Relaxed structures from a DFT study of Mo(PhEt)2 adsorbed on Mo(110) precovered with 4.6 NH per nm²

They can include metastable forms and reference structures, such as a clean host or a free molecule. Learned potentials proposed many of the starting structures, and made any amorphous part.

A slab (C16H28Mo101N8), relaxed in rev-vdW-DF2 with the first 50 atoms held:
153
Lattice="13.6343 0 0 -4.5448 12.8545 0 0 0 30" pbc="T T F"
Mo 0 0 6
Mo 2.727 0 6
Mo 5.454 0 6
Mo 8.181 0 6
Mo 10.907 0 6
Mo -0.909 2.571 6
Mo 1.818 2.571 6
Mo 4.545 2.571 6
Mo 7.272 2.571 6
Mo 9.998 2.571 6
Mo -1.818 5.142 6
Mo 0.909 5.142 6
Mo 3.636 5.142 6
Mo 6.363 5.142 6
Mo 9.089 5.142 6
Mo -2.727 7.713 6
Mo 0 7.713 6
Mo 2.727 7.713 6
Mo 5.454 7.713 6
Mo 8.181 7.713 6
Mo -3.636 10.284 6
Mo -0.909 10.284 6
Mo 1.818 10.284 6
Mo 4.545 10.284 6
Mo 7.272 10.284 6
Mo 0.909 1.286 8.226
Mo 3.636 1.286 8.226
Mo 6.363 1.286 8.226
Mo 9.089 1.286 8.226
Mo 11.816 1.286 8.226
Mo 0 3.856 8.226
Mo 2.727 3.856 8.226
Mo 5.454 3.856 8.226
Mo 8.181 3.856 8.226
Mo 10.907 3.856 8.226
Mo -0.909 6.427 8.226
Mo 1.818 6.427 8.226
Mo 4.545 6.427 8.226
Mo 7.272 6.427 8.226
Mo 9.999 6.427 8.226
Mo -1.818 8.998 8.226
Mo 0.909 8.998 8.226
Mo 3.636 8.998 8.226
Mo 6.363 8.998 8.226
Mo 9.089 8.998 8.226
Mo -2.727 11.569 8.226
Mo 0 11.569 8.226
Mo 2.727 11.569 8.226
Mo 5.454 11.569 8.226
Mo 8.181 11.569 8.226
Mo 8.174 0.043 10.414
Mo 0.911 5.138 10.412
Mo 6.394 5.162 10.428
Mo -0.013 7.68 10.401
Mo 8.169 7.744 10.408
Mo 1.831 10.29 10.447
Mo -1.808 12.824 10.423
Mo 6.378 12.825 10.416
Mo 1.825 2.565 10.47
Mo 4.537 2.552 10.46
Mo 7.26 2.594 10.501
Mo 9.998 2.565 10.452
Mo 12.71 2.56 10.467
Mo 3.635 5.143 10.48
Mo 11.811 5.12 10.479
Mo 9.092 5.161 10.467
Mo 2.735 7.72 10.489
Mo 5.448 7.716 10.462
Mo 10.901 7.71 10.467
Mo -3.637 10.288 10.486
Mo -0.919 10.284 10.474
Mo 4.539 10.298 10.451
Mo 7.278 10.279 10.479
Mo -4.516 12.844 10.466
Mo 0.894 12.845 10.459
Mo 0.97 1.236 12.56
Mo 9.177 1.248 12.593
Mo 3.687 1.276 12.633
Mo 11.83 1.27 12.642
Mo 0.109 3.819 12.64
Mo -0.87 6.37 12.628
Mo 9.92 6.446 12.603
Mo 4.566 6.473 12.624
Mo 0.78 8.919 12.588
Mo 6.37 8.997 12.629
Mo 9.169 8.957 12.639
Mo 0.08 11.601 12.604
Mo 2.762 11.643 12.619
Mo 5.378 11.597 12.573
Mo 6.426 1.292 12.694
Mo 2.7 3.847 12.654
Mo 8.174 3.833 12.724
Mo 10.915 3.875 12.698
Mo 5.392 3.965 12.661
Mo 1.782 6.384 12.666
Mo 7.252 6.434 12.653
Mo -1.773 8.978 12.679
Mo 3.539 9.032 12.691
Mo 8.171 11.615 12.711
Mo -2.734 11.581 12.755
N 1.846 10.207 13.81
N 7.876 2.135 13.925
N 12.375 2.845 13.882
N 4.133 2.864 13.929
N 11.303 5.579 13.883
N 3.185 7.335 13.9
N 6.662 10.662 13.87
N 6.793 4.854 13.956
C 9.568 10.984 14.691
C 10.42 8.595 14.817
H 1.831 10.229 14.837
H 7.816 2.156 14.949
H 12.469 2.802 14.903
H 11.403 5.48 14.9
H 3.114 7.365 14.923
C 9.304 9.531 14.917
H 6.641 10.645 14.896
H 2.674 0.656 15.027
H 4.154 2.835 14.954
H 6.737 4.886 14.979
C -1.851 9.12 14.998
H 8.737 11.645 15.003
H 10.248 7.546 15.065
H 8.291 9.145 15.069
C -1.634 10.557 15.085
C -2.721 11.515 15.086
H -1.038 8.435 15.249
H 0.176 0.985 15.255
H -0.624 10.918 15.308
C 2.08 0.031 15.723
C 0.829 0.799 16.127
H 1.104 1.778 16.547
H -1.829 12.723 16.611
Mo -3.105 9.888 16.747
H 0.241 0.245 16.875
H 6.997 10.627 16.905
H 7.524 8.127 17.356
H 5.616 9.642 17.45
C 6.596 10.042 17.748
H 9.735 7.283 18.058
C 7.55 8.912 18.131
C 10.01 8.323 18.25
H -1.471 7.912 18.323
C 8.993 9.319 18.34
C -2.241 8.681 18.405
C 9.376 10.675 18.535
H 6.43 10.74 18.581
H 8.619 11.46 18.553
C -1.878 10.028 18.68
C -2.877 11.035 18.682
H -0.826 10.304 18.772
H -2.602 12.081 18.83
H 7.188 8.431 19.058

A slab (C16H28Mo101N8), relaxed in rev-vdW-DF2 with the first 50 atoms held:
153
Lattice="13.6343 0 0 -4.5448 12.8545 0 0 0 30" pbc="T T F"
Mo 0 0 6
Mo 2.727 0 6
Mo 5.454 0 6
Mo 8.181 0 6
Mo 10.907 0 6
Mo -0.909 2.571 6
Mo 1.818 2.571 6
Mo 4.545 2.571 6
Mo 7.272 2.571 6
Mo 9.998 2.571 6
Mo -1.818 5.142 6
Mo 0.909 5.142 6
Mo 3.636 5.142 6
Mo 6.363 5.142 6
Mo 9.089 5.142 6
Mo -2.727 7.713 6
Mo 0 7.713 6
Mo 2.727 7.713 6
Mo 5.454 7.713 6
Mo 8.181 7.713 6
Mo -3.636 10.284 6
Mo -0.909 10.284 6
Mo 1.818 10.284 6
Mo 4.545 10.284 6
Mo 7.272 10.284 6
Mo 0.909 1.286 8.226
Mo 3.636 1.286 8.226
Mo 6.363 1.286 8.226
Mo 9.089 1.286 8.226
Mo 11.816 1.286 8.226
Mo 0 3.856 8.226
Mo 2.727 3.856 8.226
Mo 5.454 3.856 8.226
Mo 8.181 3.856 8.226
Mo 10.907 3.856 8.226
Mo -0.909 6.427 8.226
Mo 1.818 6.427 8.226
Mo 4.545 6.427 8.226
Mo 7.272 6.427 8.226
Mo 9.999 6.427 8.226
Mo -1.818 8.998 8.226
Mo 0.909 8.998 8.226
Mo 3.636 8.998 8.226
Mo 6.363 8.998 8.226
Mo 9.089 8.998 8.226
Mo -2.727 11.569 8.226
Mo 0 11.569 8.226
Mo 2.727 11.569 8.226
Mo 5.454 11.569 8.226
Mo 8.181 11.569 8.226
Mo -0.886 2.568 10.439
Mo 1.798 2.564 10.417
Mo 7.286 2.561 10.434
Mo 11.808 5.112 10.433
Mo 3.618 5.154 10.399
Mo 0.029 7.713 10.438
Mo 5.444 7.743 10.407
Mo 1.839 10.313 10.443
Mo 4.544 10.267 10.428
Mo 7.293 10.294 10.419
Mo 9.091 12.828 10.416
Mo 2.735 0.01 10.465
Mo 5.452 0.02 10.464
Mo 4.531 2.578 10.487
Mo 9.986 2.558 10.5
Mo 0.9 5.136 10.482
Mo 9.077 5.143 10.499
Mo 6.34 5.162 10.482
Mo -2.695 7.695 10.473
Mo 2.734 7.719 10.476
Mo 8.169 7.717 10.464
Mo -3.606 10.265 10.484
Mo -0.893 10.27 10.475
Mo 3.623 12.846 10.464
Mo 6.348 12.852 10.466
Mo 0.852 1.156 12.634
Mo 11.902 1.245 12.641
Mo 3.497 1.326 12.61
Mo 5.514 3.813 12.608
Mo 1.647 6.519 12.614
Mo 7.171 6.583 12.646
Mo -1.695 8.866 12.65
Mo 3.751 8.933 12.621
Mo 1.018 9.107 12.614
Mo 6.465 9.115 12.631
Mo -2.732 11.521 12.642
Mo 2.824 11.536 12.631
Mo 5.458 11.553 12.631
Mo 8.18 11.575 12.561
Mo 6.343 1.294 12.675
Mo 9.112 1.325 12.708
Mo 0.069 3.742 12.65
Mo 11.005 3.744 12.663
Mo 8.135 3.935 12.717
Mo 2.766 4.04 12.655
Mo -1.047 6.216 12.659
Mo 4.405 6.313 12.65
Mo 9.948 6.394 12.656
Mo 9.131 8.997 12.655
Mo 0.037 11.621 12.663
N -0.041 7.698 13.746
N 1.861 2.539 13.801
N 5.442 7.737 13.796
N 10.563 0.256 13.896
N 9.492 2.978 13.928
N 8.484 5.627 13.922
N -3.035 9.88 13.902
N 4.246 4.698 13.996
C 4.807 0.415 14.508
H 3.891 1.01 14.744
H 1.85 2.521 14.828
H -0.038 7.671 14.775
H 5.454 7.752 14.824
H 10.695 0.195 14.912
H 9.654 2.953 14.943
H 8.607 5.566 14.939
H -3.183 9.928 14.917
C 0.137 11.834 14.92
C 6.058 1.098 14.959
H 4.277 4.691 15.022
H 6.075 2.176 15.145
H 4.632 10.914 15.089
H -0.844 11.384 15.104
C 7.242 0.3 15.181
C 1.346 11.067 15.151
C 2.631 11.712 15.307
H 8.184 0.8 15.42
H 1.258 9.997 15.354
H 3.241 8.903 15.575
C 3.844 10.981 15.867
H 2.138 0.305 16.084
C 3.569 9.576 16.389
H 4.262 11.606 16.676
H 0.898 1.373 16.776
H 4.486 9.149 16.823
Mo 1.09 12.687 16.759
C 1.748 0.722 17.027
H 3.106 2.398 17.215
H 2.79 9.577 17.167
H -3.199 12.741 17.619
C 2.82 1.501 17.793
C 4.082 0.736 18.121
H 5.327 2.527 18.176
H -1.377 11.598 18.213
C 5.309 1.445 18.336
C -0.458 12.17 18.348
C 6.514 0.772 18.639
H 7.444 1.332 18.742
H 2.378 1.88 18.734
C 0.731 11.487 18.685
C 1.97 12.195 18.745
H 0.714 10.402 18.808
H 2.899 11.661 18.949

A slab (C16H28Mo101N8), relaxed in rev-vdW-DF2 with the first 50 atoms held:
153
Lattice="13.6343 0 0 -4.5448 12.8545 0 0 0 30" pbc="T T F"
Mo 0 0 6
Mo 2.727 0 6
Mo 5.454 0 6
Mo 8.181 0 6
Mo 10.907 0 6
Mo -0.909 2.571 6
Mo 1.818 2.571 6
Mo 4.545 2.571 6
Mo 7.272 2.571 6
Mo 9.998 2.571 6
Mo -1.818 5.142 6
Mo 0.909 5.142 6
Mo 3.636 5.142 6
Mo 6.363 5.142 6
Mo 9.089 5.142 6
Mo -2.727 7.713 6
Mo 0 7.713 6
Mo 2.727 7.713 6
Mo 5.454 7.713 6
Mo 8.181 7.713 6
Mo -3.636 10.284 6
Mo -0.909 10.284 6
Mo 1.818 10.284 6
Mo 4.545 10.284 6
Mo 7.272 10.284 6
Mo 0.909 1.286 8.226
Mo 3.636 1.286 8.226
Mo 6.363 1.286 8.226
Mo 9.089 1.286 8.226
Mo 11.816 1.286 8.226
Mo 0 3.856 8.226
Mo 2.727 3.856 8.226
Mo 5.454 3.856 8.226
Mo 8.181 3.856 8.226
Mo 10.907 3.856 8.226
Mo -0.909 6.427 8.226
Mo 1.818 6.427 8.226
Mo 4.545 6.427 8.226
Mo 7.272 6.427 8.226
Mo 9.999 6.427 8.226
Mo -1.818 8.998 8.226
Mo 0.909 8.998 8.226
Mo 3.636 8.998 8.226
Mo 6.363 8.998 8.226
Mo 9.089 8.998 8.226
Mo -2.727 11.569 8.226
Mo 0 11.569 8.226
Mo 2.727 11.569 8.226
Mo 5.454 11.569 8.226
Mo 8.181 11.569 8.226
Mo 1.819 2.558 10.408
Mo 7.288 2.554 10.426
Mo -1.804 5.13 10.405
Mo 3.629 5.166 10.419
Mo 0.021 7.723 10.434
Mo 5.473 7.705 10.406
Mo 1.817 10.323 10.42
Mo 7.284 10.285 10.438
Mo 3.602 12.843 10.429
Mo 9.09 12.841 10.397
Mo 2.723 0.02 10.473
Mo 5.437 0.018 10.463
Mo -0.899 2.558 10.479
Mo 4.541 2.584 10.496
Mo 9.98 2.552 10.462
Mo 0.927 5.129 10.497
Mo 6.368 5.135 10.488
Mo 9.103 5.132 10.498
Mo -2.703 7.703 10.466
Mo 2.739 7.717 10.472
Mo 8.177 7.702 10.47
Mo -3.625 10.272 10.5
Mo -0.912 10.28 10.476
Mo 4.551 10.279 10.465
Mo 6.363 12.843 10.471
Mo 0.791 1.122 12.628
Mo 9.091 1.238 12.613
Mo 11.821 1.232 12.625
Mo 3.468 1.418 12.642
Mo 0.087 3.768 12.623
Mo 5.552 3.831 12.552
Mo 11.066 3.827 12.628
Mo -0.948 6.29 12.628
Mo 0.96 9.057 12.61
Mo 3.563 9.055 12.553
Mo -2.795 11.52 12.649
Mo 0.011 11.625 12.641
Mo 5.414 11.557 12.629
Mo 6.351 1.278 12.674
Mo 8.239 3.836 12.728
Mo 2.86 4.059 12.668
Mo 10.006 6.374 12.667
Mo 1.768 6.52 12.691
Mo 4.556 6.46 12.709
Mo 7.267 6.459 12.69
Mo -1.721 8.891 12.659
Mo 6.358 8.946 12.676
Mo 9.162 8.941 12.665
Mo 2.773 11.547 12.671
Mo 8.099 11.593 12.656
N 1.8 2.581 13.738
N -0.095 7.754 13.843
N 9.775 2.748 13.87
N -3.049 9.882 13.924
N 6.817 10.579 13.927
N 8.609 5.504 13.954
N 3.112 5.643 14.025
N 5.897 7.402 14.018
C 4.783 0.44 14.488
H 3.881 1.065 14.722
H 1.77 2.564 14.766
C 6.047 1.094 14.947
H 9.893 2.714 14.89
H -0.111 7.72 14.869
H -3.192 9.889 14.941
C 0.068 11.868 14.908
H 8.741 5.452 14.97
H 5.895 7.413 15.044
H 6.886 10.586 14.951
H 6.088 2.173 15.13
H 3.114 5.63 15.052
H 4.584 10.995 15.123
C 1.252 11.069 15.149
H -0.928 11.444 15.072
C 7.207 0.264 15.183
H 3.216 8.879 15.285
H 1.138 10.001 15.346
C 2.556 11.679 15.298
H 8.168 0.732 15.415
C 3.756 10.922 15.853
H 2.098 0.445 16.094
C 3.511 9.456 16.183
H 4.429 8.999 16.583
Mo 1.033 12.701 16.748
H 0.905 1.568 16.788
H 4.097 11.456 16.758
H 2.715 9.335 16.935
C 1.729 0.882 17.036
H 3.156 2.501 17.218
H 1.293 0.066 17.631
C 2.835 1.616 17.797
C 4.065 0.798 18.117
H 5.383 2.536 18.188
H -1.475 11.699 18.196
C 5.322 1.455 18.338
C -0.533 12.232 18.337
C 6.495 0.731 18.64
H 7.448 1.252 18.748
H 2.414 2.013 18.741
C 0.628 11.497 18.658
C 1.895 12.155 18.725
H 0.568 10.412 18.769
H 2.802 11.581 18.922

A slab (C16H28Mo101N8), relaxed in rev-vdW-DF2 with the first 50 atoms held:
153
Lattice="13.6343 0 0 -4.5448 12.8545 0 0 0 30" pbc="T T F"
Mo 0 0 6
Mo 2.727 0 6
Mo 5.454 0 6
Mo 8.181 0 6
Mo 10.907 0 6
Mo -0.909 2.571 6
Mo 1.818 2.571 6
Mo 4.545 2.571 6
Mo 7.272 2.571 6
Mo 9.998 2.571 6
Mo -1.818 5.142 6
Mo 0.909 5.142 6
Mo 3.636 5.142 6
Mo 6.363 5.142 6
Mo 9.089 5.142 6
Mo -2.727 7.713 6
Mo 0 7.713 6
Mo 2.727 7.713 6
Mo 5.454 7.713 6
Mo 8.181 7.713 6
Mo -3.636 10.284 6
Mo -0.909 10.284 6
Mo 1.818 10.284 6
Mo 4.545 10.284 6
Mo 7.272 10.284 6
Mo 0.909 1.286 8.226
Mo 3.636 1.286 8.226
Mo 6.363 1.286 8.226
Mo 9.089 1.286 8.226
Mo 11.816 1.286 8.226
Mo 0 3.856 8.226
Mo 2.727 3.856 8.226
Mo 5.454 3.856 8.226
Mo 8.181 3.856 8.226
Mo 10.907 3.856 8.226
Mo -0.909 6.427 8.226
Mo 1.818 6.427 8.226
Mo 4.545 6.427 8.226
Mo 7.272 6.427 8.226
Mo 9.999 6.427 8.226
Mo -1.818 8.998 8.226
Mo 0.909 8.998 8.226
Mo 3.636 8.998 8.226
Mo 6.363 8.998 8.226
Mo 9.089 8.998 8.226
Mo -2.727 11.569 8.226
Mo 0 11.569 8.226
Mo 2.727 11.569 8.226
Mo 5.454 11.569 8.226
Mo 8.181 11.569 8.226
Mo 1.793 2.594 10.425
Mo 10.011 2.554 10.432
Mo -1.773 5.154 10.427
Mo 3.658 5.161 10.41
Mo 0.034 7.702 10.449
Mo 2.753 7.725 10.428
Mo 5.466 7.703 10.441
Mo 7.268 10.276 10.445
Mo 3.583 12.837 10.412
Mo 9.063 12.845 10.446
Mo 2.695 0.026 10.481
Mo 5.421 0.009 10.459
Mo 4.524 2.577 10.466
Mo 7.28 2.581 10.471
Mo 12.723 2.556 10.463
Mo 0.935 5.136 10.482
Mo 6.38 5.137 10.503
Mo 9.115 5.144 10.48
Mo -2.731 7.721 10.457
Mo 8.157 7.727 10.457
Mo -0.924 10.281 10.453
Mo 1.785 10.293 10.458
Mo 4.536 10.284 10.464
Mo 9.978 10.293 10.507
Mo 6.339 12.847 10.467
Mo 8.991 1.193 12.6
Mo 6.304 1.268 12.646
Mo 3.485 1.393 12.591
Mo 11.663 1.379 12.639
Mo 5.501 3.928 12.647
Mo 2.92 4.002 12.629
Mo 10.999 3.977 12.623
Mo -0.933 6.415 12.638
Mo 10.031 6.43 12.585
Mo 4.512 6.535 12.649
Mo -1.712 8.922 12.623
Mo 0.91 8.994 12.562
Mo 3.582 9.039 12.558
Mo 5.353 11.588 12.585
Mo 0.704 1.147 12.673
Mo 0.106 3.793 12.678
Mo 8.318 3.788 12.662
Mo 1.858 6.439 12.669
Mo 7.333 6.412 12.715
Mo 9.121 8.97 12.713
Mo 6.371 9.051 12.702
Mo -2.752 11.482 12.689
Mo 2.719 11.544 12.722
Mo -0.021 11.634 12.678
Mo 8.028 11.606 12.718
N 1.831 2.591 13.73
N 9.985 2.582 13.796
N 6.961 4.697 13.918
N 0.462 5.496 13.896
N 5.916 7.393 13.924
N -3 9.812 13.922
N 7.756 9.931 13.974
N -4.105 12.422 13.976
C 4.756 0.455 14.545
H 3.852 1.051 14.793
H 1.867 2.591 14.759
H 10.026 2.598 14.823
C 6.031 1.14 14.9
H 6.861 4.837 14.931
H 0.521 5.468 14.92
H 5.857 7.427 14.949
H -3.13 9.859 14.939
C 0.12 11.868 14.92
C 7.244 0.344 14.965
H 7.77 9.95 15.001
C 1.354 11.089 14.958
H 4.739 11.121 15.023
H -4.159 12.367 15
H 6.052 2.209 15.127
H -0.84 11.393 15.143
C 2.658 11.743 15.111
H 8.183 0.843 15.225
H 1.274 10.028 15.207
H 3.423 8.973 15.27
C 3.883 11.064 15.731
C 3.683 9.612 16.137
H 2.26 0.449 16.239
H 4.61 9.211 16.574
H 4.183 11.658 16.612
Mo 1.182 12.688 16.705
H 2.877 9.507 16.88
H 1.117 1.616 16.953
C 1.925 0.905 17.185
H 3.39 2.492 17.311
H 1.486 0.108 17.803
C 3.077 1.612 17.901
C 4.302 0.766 18.164
H 5.654 2.486 18.175
H -1.26 11.682 18.218
C 5.583 1.403 18.309
C -0.307 12.2 18.34
C 6.756 0.651 18.568
H 7.724 1.153 18.636
C 0.861 11.433 18.577
C 2.135 12.081 18.632
H 0.791 10.347 18.658
H 3.042 11.488 18.768
H 2.705 2.014 18.863

A slab (C16H28Mo101N8), relaxed in rev-vdW-DF2 with the first 50 atoms held:
153
Lattice="13.6343 0 0 -4.5448 12.8545 0 0 0 30" pbc="T T F"
Mo 0 0 6
Mo 2.727 0 6
Mo 5.454 0 6
Mo 8.181 0 6
Mo 10.907 0 6
Mo -0.909 2.571 6
Mo 1.818 2.571 6
Mo 4.545 2.571 6
Mo 7.272 2.571 6
Mo 9.998 2.571 6
Mo -1.818 5.142 6
Mo 0.909 5.142 6
Mo 3.636 5.142 6
Mo 6.363 5.142 6
Mo 9.089 5.142 6
Mo -2.727 7.713 6
Mo 0 7.713 6
Mo 2.727 7.713 6
Mo 5.454 7.713 6
Mo 8.181 7.713 6
Mo -3.636 10.284 6
Mo -0.909 10.284 6
Mo 1.818 10.284 6
Mo 4.545 10.284 6
Mo 7.272 10.284 6
Mo 0.909 1.286 8.226
Mo 3.636 1.286 8.226
Mo 6.363 1.286 8.226
Mo 9.089 1.286 8.226
Mo 11.816 1.286 8.226
Mo 0 3.856 8.226
Mo 2.727 3.856 8.226
Mo 5.454 3.856 8.226
Mo 8.181 3.856 8.226
Mo 10.907 3.856 8.226
Mo -0.909 6.427 8.226
Mo 1.818 6.427 8.226
Mo 4.545 6.427 8.226
Mo 7.272 6.427 8.226
Mo 9.999 6.427 8.226
Mo -1.818 8.998 8.226
Mo 0.909 8.998 8.226
Mo 3.636 8.998 8.226
Mo 6.363 8.998 8.226
Mo 9.089 8.998 8.226
Mo -2.727 11.569 8.226
Mo 0 11.569 8.226
Mo 2.727 11.569 8.226
Mo 5.454 11.569 8.226
Mo 8.181 11.569 8.226
Mo 5.464 0.008 10.436
Mo 10.892 0.016 10.431
Mo 6.356 5.124 10.413
Mo 11.803 5.15 10.407
Mo -0.022 7.729 10.445
Mo 8.201 7.717 10.436
Mo -3.597 10.293 10.431
Mo 1.842 10.298 10.43
Mo -1.803 12.827 10.421
Mo 3.639 12.837 10.43
Mo 13.616 0.012 10.462
Mo 1.81 2.563 10.461
Mo 4.516 2.562 10.47
Mo 7.277 2.565 10.474
Mo 9.997 2.563 10.462
Mo 12.715 2.587 10.484
Mo 3.619 5.149 10.501
Mo 9.077 5.144 10.476
Mo 0.89 5.16 10.469
Mo 2.713 7.71 10.461
Mo 5.484 7.709 10.47
Mo 10.902 7.701 10.462
Mo -0.892 10.274 10.485
Mo 4.571 10.268 10.479
Mo 7.288 10.29 10.489
Mo 6.416 1.212 12.613
Mo 0.981 1.255 12.595
Mo 3.635 1.29 12.636
Mo -0.042 3.833 12.649
Mo 5.563 3.798 12.647
Mo 10.83 3.978 12.619
Mo -1.015 6.332 12.64
Mo 7.179 6.287 12.638
Mo 4.512 6.389 12.645
Mo 9.937 6.473 12.632
Mo 1.084 9.063 12.634
Mo 9.169 9.084 12.624
Mo -2.762 11.593 12.619
Mo 2.672 11.622 12.575
Mo 8.198 11.573 12.576
Mo 9.054 1.229 12.658
Mo 11.772 1.297 12.706
Mo 8.133 3.828 12.656
Mo 2.725 3.91 12.71
Mo 1.702 6.506 12.655
Mo 6.469 8.914 12.668
Mo -1.732 8.976 12.702
Mo 3.674 9.015 12.651
Mo 0.019 11.575 12.663
Mo 5.502 11.587 12.654
N 8.138 7.718 13.794
N -0.039 7.758 13.806
N -0.361 2.172 13.868
N 10.253 2.417 13.866
N 4.172 2.862 13.886
N 3.06 5.594 13.921
N 5.094 9.941 13.88
N -1.403 10.679 13.9
H -0.013 7.73 14.833
H 8.153 7.705 14.821
H -0.43 2.173 14.903
H 10.199 2.498 14.888
H 4.294 2.819 14.905
H 3.158 5.537 14.942
H 4.99 10.037 14.897
H -1.328 10.666 14.924
H 11.518 0.731 15.489
H 1.767 2.892 15.53
H 2.947 0.931 15.591
H -0.321 4.231 15.742
H 9.11 12.318 15.672
H 4.382 0.294 16.419
C 11.952 0.557 16.48
C 1.356 3.076 16.529
C 3.353 0.653 16.577
C 0.157 3.833 16.646
C 8.611 12.668 16.584
H -1.8 12.671 16.948
H 4.098 2.562 17.279
C 11.306 1.038 17.649
H 10.383 1.616 17.569
C 3.328 1.82 17.568
Mo -0.175 1.811 17.698
C 2.008 2.55 17.681
C -0.42 4.073 17.92
H -3.545 11.827 17.949
C 9.163 12.399 17.863
H -1.35 4.639 18.004
H 3.622 1.463 18.569
C 11.864 0.763 18.927
C 13.074 0.018 19.05
C 1.423 2.812 18.957
C 0.222 3.565 19.081
H 11.379 1.147 19.829
H 1.896 2.403 19.853
H -0.215 3.731 20.068
H 8.717 10.384 20.26
H -3.447 12.445 20.333
C 9.09 12.529 20.405
C 8.505 11.217 20.945
H 13.424 0.496 21.11
H 7.412 11.29 21.053
H 8.93 10.969 21.928
